Relaxed structures from a DFT study of a free-standing (101) film of 8 cation layers cut from polar orthorhombic (Pca21) HfO2; polar axis c, at -1.5% biaxial strain, with 1 × (OH⁻ added on the positive face and H⁺ added on the negative face) per 35 Å² cell

They can include metastable forms, forms that only their symmetry keeps from distorting, and reference structures, such as a clean host or a free molecule. Many lattices were held, and may come from another functional. Learned potentials proposed many of the starting structures, and made any amorphous part.

A film (2 H, 16 Hf and 33 O atoms), relaxed in r2SCAN+rVV10:
51
Lattice="4.9395 0 0 0 7.1493 0 0 0 29" pbc="T T F"
H 3.948 1.499 7
O 1.726 5.875 7.241
O 4.265 1.046 7.786
O 1.95 2.296 7.954
Hf 1.184 4.241 8.236
Hf 1.229 0.384 8.297
O 4.202 3.897 8.457
O 0.521 5.971 9.46
Hf 3.56 2.234 9.653
O 2.711 0.186 9.792
O 2.154 3.909 9.965
O 0.419 1.418 10.08
Hf 3.684 5.456 10.231
O 4.469 3.815 11.069
Hf 1.327 0.285 11.604
O 2.721 1.941 11.645
O 2.235 5.486 11.835
O 4.479 6.512 11.88
Hf 1.319 3.561 11.955
O 0.429 1.88 12.765
Hf 3.582 5.555 13.526
O 2.206 0.113 13.555
Hf 3.603 1.706 13.711
O 2.679 3.578 13.653
O 0.396 4.554 13.652
O 4.506 0.028 14.573
Hf 1.32 3.681 15.342
O 2.673 5.401 15.411
O 2.237 1.728 15.485
O 4.532 2.648 15.452
Hf 1.297 7.021 15.579
O 0.365 5.305 16.367
Hf 3.588 1.846 17.136
O 2.249 3.546 17.229
O 0.362 0.777 17.305
O 2.673 7.026 17.341
Hf 3.591 5.143 17.403
O 4.566 3.437 18.191
Hf 1.326 7.101 18.994
O 2.637 1.714 19.074
O 4.524 6.075 19.142
O 2.243 5.157 19.167
Hf 1.237 3.354 19.4
O 0.325 1.538 20.038
Hf 3.608 5.259 20.799
Hf 3.517 1.468 20.901
O 0.333 4.256 20.926
O 2.254 7.024 20.902
O 2.791 3.311 21.15
H 0.465 6.87 22
O 4.434 6.895 21.976
